Relaxed structures from a DFT study of these cases:
- bulk tetragonal (P4mm) PbTiO3; at -1% biaxial strain in its (001) plane
- bulk fcc Pt; stress-free
- a shorted capacitor of tetragonal (P4mm) PbTiO3 (001) between Pt(001) electrodes; 17 cation planes thick, ending in PbO, at -1% biaxial strain, fcc Pt strained to fit the film, abrupt single-domain model

They can include metastable forms, forms that only their symmetry keeps from distorting, and reference structures, such as a clean host or a free molecule. Many lattices were held, and may come from another functional. Learned potentials proposed many of the starting structures, and made any amorphous part.

A periodic stack of film and electrode (25 O, 9 Pb, 10 Pt and 8 Ti atoms), relaxed in r2SCAN+rVV10 with its third lattice vector free:
52
Lattice="3.8397 0 0 0 3.8397 0 0 0 47.7517" pbc="T T T"
O 1.92 0 1.589
O 0 1.92 1.589
Ti 1.92 1.92 1.956
O 1.92 1.92 3.723
Pb 0 0 4.236
O 1.92 0 5.852
O 0 1.92 5.852
Ti 1.92 1.92 6.23
O 1.92 1.92 7.997
Pb 0 0 8.511
O 1.92 0 10.124
O 0 1.92 10.124
Ti 1.92 1.92 10.502
O 1.92 1.92 12.269
Pb 0 0 12.784
O 1.92 0 14.396
O 0 1.92 14.396
Ti 1.92 1.92 14.774
O 1.92 1.92 16.542
Pb 0 0 17.059
O 1.92 0 18.674
O 0 1.92 18.674
Ti 1.92 1.92 19.052
O 1.92 1.92 20.82
Pb 0 0 21.335
O 1.92 0 22.95
O 0 1.92 22.95
Ti 1.92 1.92 23.328
O 1.92 1.92 25.096
Pb 0 0 25.61
O 1.92 0 27.223
O 0 1.92 27.223
Ti 1.92 1.92 27.601
O 1.92 1.92 29.369
Pb 0 0 29.895
O 1.92 0 31.51
O 0 1.92 31.51
Ti 1.92 1.92 31.896
O 1.92 1.92 33.678
Pb 0 0 34.225
Pt 0 0 36.876
Pt 1.92 1.92 36.961
Pt 1.92 0 38.943
Pt 0 1.92 38.943
Pt 1.92 1.92 40.935
Pt 0 0 41.04
Pt 1.92 0 43.028
Pt 0 1.92 43.028
Pt 0 0 44.946
Pt 1.92 1.92 45.247
O 1.92 1.92 47.223
Pb 0 0 47.719
